Relaxed structures: P-6m2 TaN(10-10) on Fm-3m Cs2SnCl6(100)

13 cells of TaN(10-10) on 2 of Cs2SnCl6(100), with [1-21-2] along [001]; the film is strained by −0.9% and −2.6% in the plane and +0.9% along its normal. The learned potential PET-MAD placed the film on the substrate, for up to three pairs of terminations. DFT then relaxed up to 6 Å on each side of the interface, with the rest of the substrate held and the rest of the film rigid, and the same atoms of each slab alone.

The interface (48 Cl, 16 Cs, 65 N, 8 Sn and 65 Ta atoms), relaxed in r2SCAN+rVV10:
202
Lattice="7.2744 7.2744 0 -7.2744 7.2744 0 0 0 48" pbc="T T F"
Cl 3.633 3.631 6.794
Cl 3.633 10.906 6.794
Cs -3.644 7.272 6.989
Cs 3.63 7.272 6.989
Cl -5.363 5.366 9.276
Cl -1.912 5.363 9.269
Cl 1.911 5.366 9.276
Cl 5.363 5.363 9.269
Cl -5.368 9.174 9.276
Cl -1.913 9.172 9.272
Cl 1.907 9.174 9.276
Cl 5.361 9.172 9.272
Sn -3.639 10.906 9.26
Sn 3.636 10.906 9.26
Cl -3.634 3.636 11.713
Cl -3.634 10.91 11.713
Cs 0.003 3.636 11.852
Cs -3.635 7.272 11.91
Cs 3.639 7.272 11.91
Cs 0.003 10.91 11.852
Cl -0.003 7.273 12.018
Cl 7.272 7.273 12.018
Sn 0 0 14.474
Cl -1.734 1.734 14.474
Cl 1.734 1.734 14.474
Cl -5.541 5.541 14.474
Cl -1.734 5.541 14.474
Cl 1.734 5.541 14.474
Cl 5.541 5.541 14.474
Sn 0 7.274 14.474
Cl -1.734 9.008 14.474
Cl 1.734 9.008 14.474
Cl 0 0 16.926
Cl 0 7.274 16.926
Cs 0 3.637 17.046
Cs -3.637 7.274 17.046
Cs 3.637 7.274 17.046
Cs 0 10.912 17.046
Cl -3.637 3.637 17.166
Cl 3.637 3.637 17.166
Cl -1.904 1.904 19.618
Cl 1.904 1.904 19.618
Sn -3.637 3.637 19.618
Sn 3.637 3.637 19.618
Cl -5.371 5.371 19.618
Cl -1.904 5.371 19.618
Cl 1.904 5.371 19.618
Cl 5.371 5.371 19.618
Cl -1.904 9.178 19.618
Cl 1.904 9.178 19.618
Cl -3.636 10.91 22.072
Cl 3.637 10.91 22.072
Cs 0.004 3.628 22.182
Cs -3.638 7.264 22.229
Cs 3.643 7.279 22.231
Cs -0.004 10.906 22.184
Cl 0 7.265 22.339
Cl 0 14.543 22.357
Cl -1.714 1.735 24.806
Cl -1.719 5.516 24.782
Cl 1.751 5.542 24.768
Cl 5.533 5.553 24.797
Sn -7.268 7.269 24.815
Sn 0.002 7.256 24.794
Cl -5.522 8.985 24.789
Cl -1.745 8.973 24.781
Cl 1.724 8.997 24.785
Cl 1.724 12.799 24.796
Cs 0.063 3.64 27.036
Cs -0.041 10.885 27.022
Cl -7.262 7.267 27.289
Cl 0.007 7.251 27.268
N 1.954 2.327 30.278
N -0.84 2.886 30.274
N 2.512 5.116 30.282
N -0.282 5.669 30.29
N -3.081 6.238 30.291
N -5.874 6.796 30.306
N 5.869 7.359 30.307
N 3.076 7.92 30.292
N 0.279 8.49 30.3
N -2.516 9.042 30.285
N 3.635 10.717 30.281
N 0.836 11.275 30.275
N -1.956 11.833 30.275
Ta 0.278 1.202 30.9
Ta 0.839 4.003 30.928
Ta -1.963 4.562 30.913
Ta -4.758 5.122 30.909
Ta 4.194 6.24 30.904
Ta 1.397 6.8 30.897
Ta -1.401 7.359 30.895
Ta -4.199 7.918 30.903
Ta 4.754 9.037 30.908
Ta 1.958 9.596 30.912
Ta -0.843 10.154 30.927
Ta -3.639 10.716 30.904
Ta -0.283 12.958 30.909
N -1.121 1.485 32.666
N 2.236 3.722 32.669
N -0.562 4.28 32.672
N -3.36 4.841 32.668
N 5.593 5.959 32.667
N 2.795 6.519 32.664
N -0.002 7.079 32.663
N -2.8 7.639 32.663
N -5.597 8.2 32.665
N 3.356 9.318 32.668
N 0.558 9.879 32.673
N -2.24 10.437 32.669
N 1.117 12.674 32.669
Ta 0.557 2.601 33.523
Ta -2.24 3.162 33.523
Ta 3.914 4.841 33.521
Ta 1.117 5.402 33.522
Ta -1.681 5.962 33.521
Ta -4.479 6.521 33.522
Ta 4.474 7.638 33.521
Ta 1.676 8.197 33.521
Ta -1.121 8.756 33.522
Ta -3.919 9.317 33.52
Ta 2.236 10.997 33.523
Ta -0.562 11.557 33.524
Ta -0.002 14.354 33.522
N 1.956 2.324 35.236
N -0.842 2.884 35.236
N 2.516 5.122 35.236
N -0.282 5.681 35.236
N -3.08 6.241 35.236
N -5.878 6.801 35.236
N 5.873 7.36 35.236
N 3.075 7.92 35.236
N 0.278 8.479 35.236
N -2.52 9.039 35.236
N 3.635 10.717 35.236
N 0.837 11.277 35.236
N -1.961 11.837 35.236
Ta 0.278 1.202 36.095
Ta 0.837 4 36.095
Ta -1.961 4.559 36.095
Ta -4.758 5.119 36.095
Ta 4.195 6.238 36.095
Ta 1.397 6.798 36.095
Ta -1.401 7.357 36.095
Ta -4.199 7.917 36.095
Ta 4.754 9.036 36.095
Ta 1.956 9.595 36.095
Ta -0.842 10.155 36.095
Ta -3.639 10.715 36.095
Ta -0.282 12.953 36.095
N -1.124 1.479 37.787
N 2.234 3.718 37.787
N -0.564 4.277 37.787
N -3.362 4.837 37.787
N 5.591 5.956 37.787
N 2.793 6.516 37.787
N -0.005 7.075 37.787
N -2.803 7.635 37.787
N -5.6 8.194 37.787
N 3.353 9.313 37.787
N 0.555 9.873 37.787
N -2.243 10.433 37.787
N 1.114 12.671 37.787
Ta 0.556 2.599 38.646
Ta -2.242 3.159 38.646
Ta 3.913 4.838 38.646
Ta 1.115 5.397 38.646
Ta -1.683 5.957 38.646
Ta -4.48 6.516 38.646
Ta 4.473 7.635 38.646
Ta 1.675 8.195 38.646
Ta -1.123 8.754 38.646
Ta -3.921 9.314 38.646
Ta 2.234 10.993 38.646
Ta -0.563 11.552 38.646
Ta -0.004 14.35 38.646
N 1.954 2.321 40.334
N -0.843 2.88 40.334
N 2.514 5.119 40.334
N -0.284 5.678 40.334
N -3.082 6.238 40.334
N -5.88 6.797 40.334
N 5.871 7.357 40.334
N 3.074 7.916 40.334
N 0.276 8.476 40.334
N -2.522 9.036 40.334
N 3.633 10.714 40.334
N 0.835 11.274 40.334
N -1.963 11.833 40.334
Ta 0.276 1.202 41.208
Ta 0.836 4 41.208
Ta -1.962 4.559 41.208
Ta -4.76 5.119 41.208
Ta 4.193 6.238 41.208
Ta 1.396 6.798 41.208
Ta -1.402 7.357 41.208
Ta -4.2 7.917 41.208
Ta 4.753 9.036 41.208
Ta 1.955 9.595 41.208
Ta -0.843 10.155 41.208
Ta -3.641 10.715 41.208
Ta -0.283 12.953 41.208

The strained slab of P-6m2 TaN(10-10) alone (65 N and 65 Ta atoms), relaxed in r2SCAN+rVV10:
130
Lattice="7.2744 7.2744 0 -7.2744 7.2744 0 0 0 24" pbc="T T F"
N 1.955 2.323 6.54
N -0.843 2.883 6.54
N 2.515 5.121 6.54
N -0.283 5.681 6.54
N -3.081 6.24 6.54
N -5.879 6.8 6.54
N 5.872 7.359 6.54
N 3.074 7.919 6.54
N 0.276 8.479 6.54
N -2.522 9.038 6.54
N 3.634 10.717 6.54
N 0.836 11.276 6.54
N -1.962 11.836 6.54
Ta 0.277 1.204 7.161
Ta 0.836 4.002 7.161
Ta -1.962 4.562 7.161
Ta -4.76 5.121 7.161
Ta 4.194 6.24 7.161
Ta 1.396 6.8 7.161
Ta -1.402 7.36 7.161
Ta -4.2 7.919 7.161
Ta 4.753 9.038 7.161
Ta 1.955 9.598 7.161
Ta -0.843 10.157 7.161
Ta -3.641 10.717 7.161
Ta -0.283 12.955 7.161
N -1.123 1.484 8.922
N 2.235 3.722 8.922
N -0.563 4.282 8.922
N -3.361 4.841 8.922
N 5.592 5.961 8.922
N 2.794 6.52 8.922
N -0.003 7.08 8.922
N -2.801 7.639 8.922
N -5.599 8.199 8.922
N 3.354 9.318 8.922
N 0.556 9.877 8.922
N -2.242 10.437 8.922
N 1.116 12.675 8.922
Ta 0.556 2.603 9.776
Ta -2.242 3.163 9.776
Ta 3.913 4.842 9.776
Ta 1.116 5.401 9.776
Ta -1.682 5.961 9.776
Ta -4.48 6.52 9.776
Ta 4.473 7.639 9.776
Ta 1.675 8.199 9.776
Ta -1.123 8.759 9.776
Ta -3.921 9.318 9.776
Ta 2.235 10.997 9.776
Ta -0.563 11.556 9.776
Ta -0.004 14.354 9.776
N 1.955 2.325 11.489
N -0.843 2.884 11.489
N 2.514 5.123 11.489
N -0.284 5.682 11.489
N -3.081 6.242 11.489
N -5.879 6.801 11.489
N 5.872 7.361 11.489
N 3.074 7.921 11.489
N 0.276 8.48 11.489
N -2.522 9.04 11.489
N 3.633 10.718 11.489
N 0.836 11.278 11.489
N -1.962 11.838 11.489
Ta 0.276 1.203 12.348
Ta 0.836 4.001 12.348
Ta -1.962 4.56 12.348
Ta -4.76 5.12 12.348
Ta 4.193 6.239 12.348
Ta 1.395 6.798 12.348
Ta -1.403 7.358 12.348
Ta -4.201 7.918 12.348
Ta 4.753 9.037 12.348
Ta 1.955 9.596 12.348
Ta -0.843 10.156 12.348
Ta -3.641 10.715 12.348
Ta -0.284 12.954 12.348
N -1.125 1.48 14.039
N 2.232 3.719 14.039
N -0.566 4.278 14.039
N -3.364 4.838 14.039
N 5.589 5.957 14.039
N 2.792 6.516 14.039
N -0.006 7.076 14.039
N -2.804 7.636 14.039
N -5.602 8.195 14.039
N 3.351 9.314 14.039
N 0.553 9.874 14.039
N -2.244 10.433 14.039
N 1.113 12.672 14.039
Ta 0.554 2.6 14.898
Ta -2.244 3.16 14.898
Ta 3.912 4.838 14.898
Ta 1.114 5.398 14.898
Ta -1.684 5.957 14.898
Ta -4.482 6.517 14.898
Ta 4.471 7.636 14.898
Ta 1.673 8.196 14.898
Ta -1.125 8.755 14.898
Ta -3.922 9.315 14.898
Ta 2.233 10.994 14.898
Ta -0.565 11.553 14.898
Ta -0.005 14.351 14.898
N 1.953 2.322 16.587
N -0.845 2.881 16.587
N 2.512 5.12 16.587
N -0.285 5.679 16.587
N -3.083 6.239 16.587
N -5.881 6.798 16.587
N 5.87 7.358 16.587
N 3.072 7.917 16.587
N 0.274 8.477 16.587
N -2.524 9.036 16.587
N 3.632 10.715 16.587
N 0.834 11.275 16.587
N -1.964 11.834 16.587
Ta 0.275 1.203 17.461
Ta 0.835 4.001 17.461
Ta -1.963 4.56 17.461
Ta -4.761 5.12 17.461
Ta 4.192 6.239 17.461
Ta 1.394 6.799 17.461
Ta -1.404 7.358 17.461
Ta -4.202 7.918 17.461
Ta 4.752 9.037 17.461
Ta 1.954 9.596 17.461
Ta -0.844 10.156 17.461
Ta -3.642 10.716 17.461
Ta -0.285 12.954 17.461
